Relaxed structures: P41212 TeO2(101) on R-3m RbLaSe2(10-14)

2 cells of TeO2(101) on 2 of RbLaSe2(10-14), with [10-1] along [1-210]; the film is strained by −1.0% and −1.5% in the plane and +1.1% along its normal. The learned potential PET-MAD placed the film on the substrate, for up to three pairs of terminations. DFT then relaxed up to 6 Å on each side of the interface, with the rest of the substrate held and the rest of the film rigid, and the same atoms of each slab alone.

The interface (12 La, 80 O, 12 Rb, 24 Se and 40 Te atoms), relaxed in r2SCAN+rVV10:
168
Lattice="8.8856 0 0 0 9.4079 0 0 0 51.2" pbc="T T F"
Se 0 1.649 6.62
Se 4.443 1.649 6.62
Rb 2.224 8.343 6.699
Rb 6.667 8.343 6.699
La 2.22 3.541 7
La 6.662 3.541 7
Se 4.439 5.635 7.007
Se 8.882 5.635 7.007
Se 2.219 3.689 9.904
Se 6.662 3.689 9.904
Rb 4.442 1.017 10.005
Rb 8.884 1.017 10.005
La 4.44 5.773 9.995
La 8.883 5.773 9.995
Se 2.215 7.802 10.193
Se 6.657 7.802 10.193
Se 0 5.765 13.035
Se 4.443 5.765 13.035
Rb 2.221 3.114 13.23
Rb 6.664 3.114 13.23
La 2.221 7.818 13.23
La 6.664 7.818 13.23
Se 0 0.463 13.425
Se 4.443 0.463 13.425
Se 2.221 7.863 16.261
Se 6.664 7.863 16.261
La 0 0.508 16.455
La 4.443 0.508 16.455
Rb 0 5.212 16.455
Rb 4.443 5.212 16.455
Se 2.221 2.561 16.65
Se 6.664 2.561 16.65
Se 4.426 0.538 19.436
Se 8.882 0.521 19.51
Rb 2.155 7.264 19.599
La 2.173 2.583 19.659
La 6.683 2.578 19.715
Se 4.434 4.647 19.751
Rb 6.708 7.28 19.766
Se 8.873 4.602 20.031
Rb 4.266 9.337 22.642
Se 2.263 2.601 22.72
Se 6.563 2.557 22.73
La 4.308 4.732 22.674
Se 2.187 6.736 22.926
Rb 0.128 0.013 23.125
La 0.108 4.592 23.222
Se 6.646 6.5 23.367
O 4.243 5.125 25.248
O 4.282 0.531 25.409
O 8.427 3.815 25.484
Te 6.059 4.506 25.524
Te 6.123 9.244 25.516
O 8.187 8.535 25.663
O 1.569 0.666 25.843
O 1.589 5.347 25.783
Te 2.944 6.617 26.125
Te 2.987 1.881 26.207
O 6.802 1.21 26.602
O 6.809 5.759 26.727
O 5.491 8.141 26.988
O 5.303 3.446 27.089
Te 0.309 4.378 27.118
Te 0.291 9.104 27.151
O 1.605 7.75 27.301
O 1.638 3.079 27.419
O 3.584 6.031 27.836
O 3.583 1.351 27.935
O 7.965 2.969 28.165
Te 6.231 2.275 28.294
Te 6.282 6.95 28.315
O 8.021 7.621 28.263
Te 3.281 4.621 29.425
Te 3.285 9.313 29.449
O 1.496 0.468 29.608
O 5.862 3.867 29.633
O 1.495 5.193 29.592
O 5.864 8.578 29.625
O 7.8 0.972 30.124
O 7.791 5.678 30.121
Te 0.415 2.091 30.436
Te 0.415 6.802 30.435
O 4.155 1.157 30.583
O 4.155 5.86 30.583
O 2.797 3.473 31.163
O 2.797 8.177 31.163
Te 6.536 4.449 31.296
Te 6.536 9.152 31.296
O 8.022 3.319 31.588
O 8.022 8.023 31.588
O 0.993 1.521 32.146
O 0.993 6.225 32.146
O 5.453 2.869 32.204
O 5.453 7.573 32.204
Te 3.664 2.246 32.316
Te 3.664 6.95 32.316
Te 0.725 4.62 33.547
Te 0.725 9.324 33.547
O 7.798 0.425 33.721
O 3.363 3.808 33.738
O 7.798 5.129 33.721
O 3.363 8.512 33.738
O 5.261 0.958 34.233
O 5.261 5.662 34.233
Te 6.767 2.099 34.539
Te 6.767 6.803 34.539
O 1.64 1.157 34.67
O 1.64 5.86 34.67
O 0.282 3.473 35.25
O 0.282 8.177 35.25
Te 4.02 4.449 35.383
Te 4.02 9.152 35.383
O 5.506 3.319 35.676
O 5.506 8.023 35.676
O 7.363 1.521 36.233
O 7.363 6.225 36.233
O 2.938 2.869 36.291
O 2.938 7.573 36.291
Te 1.149 2.246 36.404
Te 1.149 6.95 36.404
Te 7.095 4.62 37.634
Te 7.095 9.324 37.634
O 5.283 0.425 37.808
O 0.848 3.808 37.826
O 5.283 5.129 37.808
O 0.848 8.512 37.826
O 2.745 0.958 38.32
O 2.745 5.662 38.32
Te 4.252 2.099 38.626
Te 4.252 6.803 38.626
O 8.01 1.157 38.758
O 8.01 5.86 38.758
O 6.652 3.473 39.337
O 6.652 8.177 39.337
Te 1.505 4.449 39.471
Te 1.505 9.152 39.471
O 3.013 3.311 39.777
O 3.013 8.015 39.777
O 4.931 1.504 40.3
O 4.931 6.208 40.3
O 0.434 2.819 40.361
O 0.434 7.523 40.361
Te 7.534 2.249 40.505
Te 7.534 6.954 40.505
O 2.77 0.577 41.653
Te 4.515 4.63 41.661
O 2.77 5.281 41.653
Te 4.515 9.334 41.661
O 7.178 3.778 42.002
O 7.178 8.482 42.002
O 0.319 0.707 42.537
O 0.319 5.411 42.537
Te 1.621 2.065 42.804
Te 1.621 6.769 42.804
O 5.348 1.208 42.886
O 5.348 5.912 42.886
O 3.944 3.612 43.418
O 3.944 8.316 43.418
Te 7.818 4.268 43.727
Te 7.818 8.972 43.727
O 0.27 2.983 44.081
O 0.27 7.687 44.081
O 2.631 1.466 44.279
O 2.631 6.17 44.279
Te 4.668 2.191 44.441
Te 4.668 6.895 44.441
O 6.427 3.034 44.584
O 6.427 7.738 44.584

The strained slab of P41212 TeO2(101) alone (80 O and 40 Te atoms), relaxed in r2SCAN+rVV10:
120
Lattice="8.8856 0 0 0 9.4079 0 0 0 33.6" pbc="T T F"
O 4.356 0.689 7.207
O 4.357 5.393 7.206
Te 6.107 4.551 7.341
Te 6.107 9.255 7.341
O 8.145 3.821 7.485
O 8.145 8.527 7.486
O 1.639 0.601 7.701
O 1.638 5.304 7.701
Te 2.955 1.902 8.054
Te 2.955 6.605 8.054
O 6.821 1.253 8.368
O 6.821 5.957 8.368
O 5.426 3.533 8.857
O 5.426 8.238 8.857
Te 0.273 4.406 8.956
Te 0.273 9.11 8.957
O 1.546 3.038 9.228
O 1.546 7.742 9.228
O 3.585 1.425 9.775
O 3.585 6.129 9.775
Te 6.252 2.276 10.104
O 7.976 2.962 10.119
Te 6.252 6.981 10.104
O 7.976 7.666 10.119
Te 3.241 4.609 11.29
Te 3.241 9.313 11.29
O 1.457 0.473 11.44
O 1.457 5.177 11.441
O 5.801 3.833 11.478
O 5.801 8.537 11.478
O 7.748 0.962 11.959
O 7.748 5.666 11.959
Te 0.37 2.088 12.271
Te 0.37 6.792 12.271
O 4.119 1.15 12.421
O 4.119 5.854 12.421
O 2.761 3.466 13.001
O 2.761 8.17 13.001
Te 6.499 4.442 13.134
Te 6.499 9.146 13.134
O 7.985 3.313 13.427
O 7.985 8.017 13.427
O 0.957 1.514 13.984
O 5.416 2.863 14.042
O 0.957 6.218 13.984
O 5.416 7.567 14.042
Te 3.627 2.239 14.155
Te 3.627 6.943 14.155
Te 0.688 4.613 15.385
Te 0.688 9.317 15.385
O 7.761 0.419 15.559
O 3.326 3.802 15.577
O 7.761 5.123 15.559
O 3.326 8.506 15.577
O 5.224 0.951 16.072
O 5.224 5.655 16.072
Te 6.731 2.093 16.377
Te 6.731 6.797 16.377
O 1.603 1.15 16.509
O 1.603 5.854 16.509
O 0.245 3.466 17.088
O 0.245 8.17 17.088
Te 3.984 4.442 17.222
Te 3.984 9.146 17.222
O 5.47 3.313 17.514
O 5.47 8.017 17.514
O 7.327 1.514 18.072
O 2.901 2.863 18.129
O 7.327 6.218 18.072
O 2.901 7.567 18.129
Te 1.112 2.239 18.242
Te 1.112 6.943 18.242
Te 7.058 4.613 19.472
Te 7.058 9.317 19.472
O 5.246 0.419 19.647
O 5.246 5.123 19.647
O 0.811 3.802 19.664
O 0.811 8.506 19.664
O 2.709 0.951 20.159
O 2.709 5.655 20.159
Te 4.215 2.093 20.465
Te 4.215 6.797 20.465
O 7.973 1.15 20.596
O 7.973 5.854 20.596
O 6.615 3.466 21.176
O 6.615 8.17 21.176
Te 1.468 4.442 21.309
Te 1.468 9.146 21.309
O 2.976 3.304 21.616
O 2.976 8.008 21.616
O 4.895 1.497 22.139
O 4.895 6.201 22.139
O 0.397 2.812 22.2
O 0.397 7.516 22.2
Te 7.497 2.243 22.343
Te 7.497 6.947 22.343
O 2.733 0.571 23.491
Te 4.479 4.624 23.5
O 2.733 5.275 23.491
Te 4.479 9.328 23.5
O 7.142 3.772 23.84
O 7.142 8.476 23.84
O 0.282 0.701 24.376
O 0.282 5.405 24.376
Te 1.585 2.059 24.642
Te 1.585 6.763 24.642
O 5.311 1.202 24.725
O 5.311 5.906 24.725
O 3.908 3.606 25.256
O 3.908 8.31 25.256
Te 7.781 4.262 25.566
Te 7.781 8.966 25.566
O 0.234 2.976 25.92
O 0.234 7.68 25.92
O 2.594 1.459 26.117
O 2.594 6.163 26.117
Te 4.631 2.184 26.279
Te 4.631 6.888 26.279
O 6.391 3.028 26.423
O 6.391 7.732 26.423
